Relaxed structures from a DFT study of As on Ge's site next to interstitial F in Ge (Fd-3m)

They can include metastable forms and reference structures, such as a clean host or a free molecule. Learned potentials proposed many of the starting structures, and made any amorphous part.

A periodic cell (AsFGe255), relaxed in HSE06:
257
Lattice="-11.372 11.372 11.372 11.372 -11.372 11.372 11.372 11.372 -11.372" pbc="T T T"
Ge 12.792 7.116 -7.116
Ge 9.95 9.952 -7.109
Ge 7.122 12.799 -7.096
Ge 8.527 5.688 -5.688
Ge 14.209 5.697 -5.697
Ge 11.37 8.53 -5.688
Ge 8.537 11.374 -5.68
Ge 5.688 14.218 -5.684
Ge 7.105 4.267 -4.267
Ge 12.789 4.279 -4.279
Ge 18.472 4.258 -4.258
Ge 4.262 7.106 -4.261
Ge 9.944 7.114 -4.266
Ge 7.1 9.955 -4.27
Ge 4.267 12.797 -4.261
Ge 14.203 2.857 -2.857
Ge 11.368 5.692 -2.853
Ge 8.526 2.846 -2.846
Ge 5.684 5.685 -2.842
Ge 2.843 8.529 -2.839
Ge 8.521 8.533 -2.848
Ge 14.213 8.528 -2.845
Ge 5.685 11.373 -2.842
Ge 2.843 14.214 -2.842
Ge 8.527 14.214 -2.842
Ge 5.684 17.057 -2.842
Ge 12.712 1.457 -1.458
Ge 7.103 1.425 -1.425
Ge 18.491 1.421 -1.422
Ge 4.262 4.264 -1.422
Ge 9.938 4.28 -1.427
Ge 15.636 4.277 -1.421
Ge 1.422 7.109 -1.419
Ge 7.101 7.113 -1.423
Ge 12.787 7.11 -1.423
Ge 4.263 9.953 -1.42
Ge 9.946 9.952 -1.424
Ge 1.423 12.793 -1.42
Ge 7.106 12.794 -1.42
Ge 4.264 15.636 -1.42
Ge 1.422 18.475 -1.424
F 15.556 1.341 -1.341
Ge 14.404 0.19 -0.19
Ge 2.84 0.004 -0.004
Ge 8.517 0 0
Ge 19.911 0.005 -0.005
Ge -0.002 2.844 0.001
Ge 5.684 2.842 -0.001
Ge 11.344 2.86 0.005
Ge 17.071 2.857 0.011
Ge 2.842 5.685 0
Ge 8.522 5.694 -0.002
Ge 14.219 5.697 -0.005
Ge 0.006 8.535 0.002
Ge 5.683 8.531 0.001
Ge 11.369 8.531 -0.003
Ge 2.846 11.376 0.002
Ge 8.527 11.372 0
Ge 0.001 14.213 0.001
Ge 5.687 14.217 0.001
Ge 2.842 17.057 0
Ge 0.001 19.899 -0.003
Ge 1.419 -1.417 1.417
Ge 7.1 -1.423 1.423
As 12.835 -1.379 1.379
Ge 18.481 -1.416 1.416
Ge -1.42 1.423 1.427
Ge 4.262 1.421 1.419
Ge 9.946 1.414 1.416
Ge 1.42 4.265 1.422
Ge 7.112 4.258 1.417
Ge 12.798 4.267 1.416
Ge -1.414 7.116 1.422
Ge 4.266 7.103 1.42
Ge 9.951 7.108 1.42
Ge 1.425 9.955 1.423
Ge 7.107 9.95 1.422
Ge 4.266 12.796 1.424
Ge 1.42 15.637 1.422
Ge -1.422 18.48 1.42
Ge 15.672 1.457 1.502
Ge 2.84 -2.837 2.836
Ge 8.515 -2.848 2.848
Ge 19.899 -2.839 2.839
Ge 0.001 0.003 2.845
Ge 5.681 0.001 2.843
Ge 2.841 2.841 2.841
Ge 8.531 2.835 2.85
Ge -2.838 2.853 2.846
Ge 0.001 5.688 2.844
Ge 5.69 5.679 2.839
Ge 11.375 5.684 2.839
Ge -2.842 8.53 2.844
Ge 2.845 8.527 2.841
Ge 8.53 8.528 2.842
Ge -0.003 11.375 2.841
Ge 5.687 11.371 2.844
Ge 2.841 14.216 2.844
Ge 8.529 14.211 2.841
Ge -0.002 17.06 2.841
Ge 5.682 17.059 2.841
Ge 14.197 -2.852 2.852
Ge 11.363 -0.017 2.851
Ge 17.074 -0.005 2.87
Ge 14.21 2.86 2.87
Ge 7.1 -4.271 4.271
Ge 12.773 -4.273 4.273
Ge 18.479 -4.262 4.262
Ge 4.261 -1.42 4.263
Ge 9.942 -1.441 4.272
Ge 15.629 -1.416 4.268
Ge 1.422 1.424 4.268
Ge 7.103 1.42 4.266
Ge 12.798 1.414 4.268
Ge -1.416 4.266 4.27
Ge 4.265 4.259 4.259
Ge 9.952 4.265 4.262
Ge 15.641 4.28 4.276
Ge -4.264 7.114 4.27
Ge 1.422 7.108 4.264
Ge 7.108 7.102 4.258
Ge 12.794 7.108 4.263
Ge 4.265 9.945 4.262
Ge -1.421 9.952 4.264
Ge 9.958 9.95 4.256
Ge 1.416 12.795 4.262
Ge 7.11 12.792 4.263
Ge -1.428 15.638 4.258
Ge 4.263 15.64 4.263
Ge 8.522 -5.692 5.692
Ge 14.217 -5.686 5.686
Ge 17.05 -2.85 5.683
Ge 5.681 -2.841 5.685
Ge 11.367 -2.848 5.7
Ge 2.842 0 5.687
Ge 8.528 0.002 5.686
Ge 14.214 0 5.697
Ge 0.003 2.848 5.693
Ge 5.684 2.842 5.687
Ge 11.364 2.835 5.683
Ge -2.842 5.688 5.687
Ge 2.844 5.68 5.677
Ge 8.53 5.685 5.684
Ge 14.216 5.694 5.692
Ge -5.682 8.533 5.693
Ge 0.003 8.533 5.687
Ge 5.695 8.526 5.68
Ge 11.373 8.528 5.684
Ge -2.85 11.374 5.677
Ge 2.847 11.377 5.675
Ge 8.539 11.367 5.675
Ge -5.688 14.214 5.687
Ge -0.004 14.225 5.68
Ge 5.683 14.212 5.678
Ge 12.79 -7.106 7.106
Ge 4.263 -4.263 7.104
Ge 9.944 -4.271 7.114
Ge 1.42 -1.422 7.107
Ge 7.108 -1.424 7.106
Ge 12.792 -1.423 7.114
Ge -1.416 1.423 7.113
Ge 4.264 1.42 7.108
Ge 9.948 1.42 7.111
Ge -4.263 4.267 7.109
Ge 1.425 4.27 7.114
Ge 7.109 4.263 7.105
Ge 12.797 4.258 7.102
Ge -7.107 7.113 7.113
Ge -1.42 7.11 7.107
Ge 4.269 7.096 7.092
Ge 9.956 7.102 7.106
Ge 7.121 9.947 7.093
Ge -4.259 9.955 7.114
Ge 1.426 9.956 7.105
Ge -7.11 12.794 7.108
Ge -1.434 12.799 7.092
Ge 4.264 12.793 7.095
Ge 8.536 -8.532 8.531
Ge 14.213 -8.527 8.527
Ge 5.683 -5.678 8.531
Ge 11.373 -5.685 8.533
Ge 8.529 -2.841 8.533
Ge 0.001 -0.001 8.531
Ge 5.687 -0.001 8.527
Ge 11.371 0.001 8.533
Ge 2.843 2.842 8.53
Ge 8.527 2.842 8.53
Ge -0.008 5.688 8.537
Ge 5.688 5.684 8.526
Ge 11.375 5.679 8.524
Ge -8.531 8.531 8.531
Ge -2.841 8.522 8.537
Ge 2.838 8.502 8.512
Ge 8.534 8.526 8.519
Ge -5.688 11.373 8.529
Ge -0.028 11.367 8.512
Ge 5.699 11.361 8.515
Ge 11.37 11.371 8.527
Ge 12.79 -9.948 9.948
Ge 4.266 -1.424 9.948
Ge 4.267 4.261 9.947
Ge 9.956 4.259 9.949
Ge 7.122 7.096 9.945
Ge 4.3 9.87 9.915
Ge 9.952 9.945 9.949
Ge 9.951 -7.104 9.952
Ge 7.11 -4.263 9.952
Ge 9.951 -1.421 9.953
Ge 1.423 1.42 9.951
Ge 7.106 1.42 9.95
Ge -1.424 4.26 9.952
Ge -4.269 7.106 9.952
Ge 1.426 7.104 9.957
Ge -7.11 9.953 9.951
Ge -1.425 9.956 9.958
Ge 8.539 -5.675 11.377
Ge 5.687 -2.844 11.373
Ge 2.846 -0.002 11.368
Ge 8.527 0 11.372
Ge -0.001 2.839 11.371
Ge 5.685 2.842 11.371
Ge -2.843 5.686 11.37
Ge 2.842 5.675 11.372
Ge 8.537 5.68 11.37
Ge -5.691 8.529 11.371
Ge -0.009 8.52 11.389
Ge 5.702 8.502 11.377
Ge 7.121 -7.093 12.797
Ge 4.265 -4.262 12.799
Ge 1.425 -1.423 12.789
Ge 7.107 -1.422 12.794
Ge -1.421 1.419 12.792
Ge 4.263 1.419 12.791
Ge 9.946 1.423 12.792
Ge -4.264 4.266 12.796
Ge 1.42 4.258 12.795
Ge 7.101 4.27 12.789
Ge -7.111 7.109 12.792
Ge -1.43 7.1 12.813
Ge 4.257 7.104 12.788
Ge 5.695 -5.68 14.218
Ge 2.845 -2.841 14.217
Ge 0.006 -0.002 14.208
Ge 5.683 -0.001 14.213
Ge 2.843 2.839 14.215
Ge 8.521 2.847 14.211
Ge -0.005 5.672 14.22
Ge 5.678 5.688 14.222
Ge 4.266 -1.42 15.64
Ge 1.422 1.419 15.635
Ge 7.101 1.423 15.63
Ge -1.428 4.258 15.643
Ge 4.262 4.26 15.638
Ge 2.842 0 17.059
Ge 0.001 2.839 17.057
Ge 1.42 -1.422 18.479
Ge -1.421 1.42 18.476

A periodic cell (AsFGe255), relaxed in r2SCAN:
257
Lattice="-11.3521 11.3521 11.3521 11.3521 -11.3521 11.3521 11.3521 11.3521 -11.3521" pbc="T T T"
Ge 12.77 7.103 -7.103
Ge 9.933 9.934 -7.095
Ge 7.11 12.776 -7.083
Ge 8.512 5.677 -5.677
Ge 14.184 5.687 -5.687
Ge 11.35 8.515 -5.677
Ge 8.522 11.354 -5.669
Ge 5.678 14.192 -5.674
Ge 7.092 4.259 -4.258
Ge 12.766 4.273 -4.272
Ge 18.44 4.25 -4.25
Ge 4.254 7.093 -4.252
Ge 9.926 7.101 -4.257
Ge 7.088 9.937 -4.262
Ge 12.77 9.932 -4.256
Ge 4.26 12.774 -4.253
Ge 14.177 2.853 -2.853
Ge 8.511 2.84 -2.84
Ge 5.674 5.674 -2.836
Ge 11.348 5.682 -2.847
Ge 2.838 8.514 -2.833
Ge 8.506 8.518 -2.842
Ge 14.188 8.512 -2.839
Ge 5.674 11.352 -2.836
Ge 2.838 14.189 -2.836
Ge 8.512 14.188 -2.837
Ge 5.673 17.026 -2.837
Ge 12.689 1.454 -1.454
Ge 7.091 1.422 -1.422
Ge 18.459 1.418 -1.418
Ge 4.254 4.256 -1.418
Ge 9.92 4.272 -1.424
Ge 15.608 4.269 -1.418
Ge 1.419 7.096 -1.416
Ge 7.088 7.101 -1.42
Ge 12.765 7.097 -1.42
Ge 4.256 9.935 -1.416
Ge 9.928 9.934 -1.42
Ge 1.42 12.77 -1.416
Ge 7.094 12.771 -1.417
Ge 4.256 15.608 -1.417
Ge 1.42 18.443 -1.42
F 15.529 1.34 -1.34
Ge 14.375 0.185 -0.185
Ge 2.835 0.003 -0.003
Ge 8.502 -0.001 0.001
Ge 19.876 0.004 -0.004
Ge -0.002 2.839 0.002
Ge 5.674 2.837 0
Ge 11.324 2.854 0.005
Ge 17.043 2.853 0.013
Ge 2.837 5.674 0.001
Ge 8.507 5.684 -0.001
Ge 14.194 5.687 -0.004
Ge 0.006 8.52 0.003
Ge 5.673 8.516 0.002
Ge 11.349 8.515 -0.002
Ge 2.841 11.355 0.003
Ge 8.512 11.351 0.001
Ge 0.001 14.187 0.002
Ge 5.677 14.191 0.001
Ge 2.837 17.026 0.001
Ge 0.001 19.863 -0.002
Ge 1.416 -1.415 1.415
Ge 7.087 -1.421 1.421
As 12.811 -1.379 1.379
Ge 18.448 -1.414 1.414
Ge -1.418 1.42 1.425
Ge 4.254 1.418 1.417
Ge 9.928 1.413 1.414
Ge 1.417 4.257 1.42
Ge 7.099 4.251 1.415
Ge 12.776 4.258 1.414
Ge -1.411 7.103 1.42
Ge 4.258 7.091 1.418
Ge 9.933 7.095 1.418
Ge 1.423 9.937 1.421
Ge 7.094 9.932 1.42
Ge 4.259 12.773 1.423
Ge 9.934 12.768 1.419
Ge 1.418 15.609 1.42
Ge -1.42 18.448 1.418
Ge 4.254 18.448 1.419
Ge 15.644 1.454 1.501
Ge 2.835 -2.832 2.832
Ge 8.499 -2.843 2.843
Ge 19.863 -2.834 2.834
Ge 0.001 0.003 2.841
Ge 5.671 0.001 2.839
Ge -2.833 2.847 2.842
Ge 2.836 2.835 2.837
Ge 8.515 2.831 2.846
Ge 0 5.678 2.84
Ge 5.679 5.668 2.835
Ge 11.355 5.674 2.835
Ge -2.837 8.515 2.84
Ge 2.84 8.511 2.837
Ge 8.515 8.512 2.837
Ge -0.003 11.355 2.837
Ge 5.677 11.351 2.84
Ge 2.836 14.191 2.84
Ge 8.514 14.186 2.837
Ge -0.002 17.03 2.837
Ge 5.671 17.028 2.837
Ge 14.176 -2.85 2.85
Ge 11.34 -0.014 2.85
Ge 17.044 -0.005 2.866
Ge 14.185 2.854 2.866
Ge 9.941 9.932 4.249
Ge 7.087 -4.264 4.264
Ge 12.751 -4.266 4.267
Ge 18.446 -4.255 4.255
Ge 4.254 -1.418 4.256
Ge 9.923 -1.439 4.267
Ge 15.602 -1.414 4.262
Ge 1.42 1.42 4.262
Ge 7.09 1.417 4.26
Ge 12.776 1.413 4.262
Ge -1.414 4.258 4.264
Ge 4.257 4.251 4.252
Ge 9.935 4.257 4.255
Ge 15.614 4.272 4.27
Ge -4.257 7.101 4.264
Ge 1.419 7.096 4.257
Ge 7.095 7.089 4.251
Ge 12.771 7.095 4.257
Ge -1.419 9.934 4.257
Ge 4.258 9.927 4.255
Ge 1.413 12.772 4.255
Ge 7.098 12.769 4.256
Ge -1.426 15.61 4.251
Ge 4.255 15.612 4.256
Ge 8.507 -5.683 5.683
Ge 14.192 -5.677 5.677
Ge 5.671 -2.836 5.676
Ge 11.346 -2.843 5.691
Ge 17.02 -2.846 5.675
Ge 2.837 0 5.678
Ge 8.513 0.002 5.677
Ge 14.189 -0.001 5.688
Ge 0.003 2.842 5.684
Ge 5.673 2.837 5.678
Ge 11.344 2.831 5.675
Ge -2.837 5.677 5.678
Ge 2.839 5.669 5.668
Ge 8.515 5.674 5.675
Ge 14.191 5.684 5.683
Ge -5.673 8.518 5.684
Ge 0.003 8.518 5.678
Ge 5.685 8.51 5.67
Ge 11.352 8.512 5.675
Ge 8.524 11.347 5.666
Ge -2.845 11.354 5.668
Ge 2.842 11.356 5.666
Ge -5.678 14.188 5.678
Ge -0.004 14.199 5.67
Ge 5.673 14.187 5.669
Ge 12.768 -7.094 7.094
Ge 4.255 -4.256 7.092
Ge 9.926 -4.264 7.103
Ge 7.095 -1.422 7.094
Ge 12.769 -1.421 7.103
Ge -1.414 1.42 7.102
Ge 4.256 1.417 7.096
Ge 9.93 1.417 7.1
Ge -4.256 4.259 7.098
Ge 1.423 4.262 7.102
Ge 7.096 4.255 7.094
Ge 12.775 4.251 7.09
Ge -7.095 7.101 7.102
Ge -1.417 7.097 7.095
Ge 4.261 7.083 7.08
Ge 9.938 7.089 7.095
Ge -4.253 9.937 7.102
Ge 1.424 9.938 7.094
Ge 7.11 9.928 7.08
Ge 12.769 9.932 7.096
Ge -7.098 12.771 7.096
Ge -1.432 12.776 7.08
Ge 4.256 12.771 7.083
Ge 8.521 -8.517 8.517
Ge 14.188 -8.513 8.513
Ge 5.673 -5.668 8.517
Ge 11.353 -5.676 8.519
Ge 8.514 -2.836 8.519
Ge 0.001 -0.002 8.517
Ge 5.677 -0.001 8.513
Ge 11.351 0.001 8.519
Ge 2.838 2.836 8.515
Ge 8.512 2.837 8.516
Ge -0.008 5.677 8.522
Ge 5.678 5.674 8.512
Ge 11.355 5.668 8.51
Ge -8.516 8.516 8.517
Ge -2.838 8.506 8.522
Ge 2.833 8.487 8.498
Ge 8.52 8.51 8.505
Ge -0.028 11.347 8.498
Ge 5.691 11.339 8.499
Ge -5.678 11.352 8.515
Ge 11.35 11.351 8.513
Ge 12.767 -9.931 9.931
Ge 9.933 -7.092 9.935
Ge 7.098 -4.256 9.935
Ge 4.259 -1.423 9.931
Ge 9.934 -1.418 9.936
Ge 1.42 1.416 9.934
Ge 7.094 1.417 9.934
Ge -1.422 4.252 9.935
Ge 4.26 4.253 9.93
Ge 9.938 4.251 9.933
Ge -4.262 7.093 9.935
Ge 1.424 7.09 9.94
Ge 7.11 7.083 9.928
Ge -7.098 9.935 9.934
Ge -1.425 9.938 9.94
Ge 4.292 9.852 9.898
Ge 9.934 9.927 9.932
Ge 2.841 -0.003 11.349
Ge -2.839 5.675 11.35
Ge 8.524 -5.665 11.358
Ge 5.677 -2.84 11.354
Ge 8.512 0 11.353
Ge -0.001 2.833 11.352
Ge 5.674 2.836 11.352
Ge 2.837 5.665 11.353
Ge 8.522 5.669 11.351
Ge -5.681 8.514 11.352
Ge -0.012 8.502 11.366
Ge 5.692 8.487 11.357
Ge 7.11 -7.08 12.776
Ge 4.258 -4.255 12.777
Ge 1.423 -1.421 12.767
Ge 7.094 -1.42 12.772
Ge 4.256 1.416 12.769
Ge 9.928 1.42 12.77
Ge 1.417 4.25 12.773
Ge -4.257 4.258 12.774
Ge 7.088 4.262 12.767
Ge -1.429 7.086 12.791
Ge 4.25 7.09 12.766
Ge 5.685 -5.67 14.194
Ge 2.84 -2.837 14.193
Ge 0.006 -0.003 14.184
Ge 5.673 -0.002 14.189
Ge 2.838 2.833 14.191
Ge 8.506 2.842 14.187
Ge -0.006 5.662 14.195
Ge 5.668 5.677 14.198
Ge 4.258 -1.418 15.614
Ge 1.419 1.416 15.608
Ge 7.088 1.42 15.604
Ge -1.426 4.25 15.616
Ge 4.254 4.252 15.612
Ge 2.837 -0.001 17.03
Ge 0.001 2.834 17.028
Ge -1.419 1.417 18.444
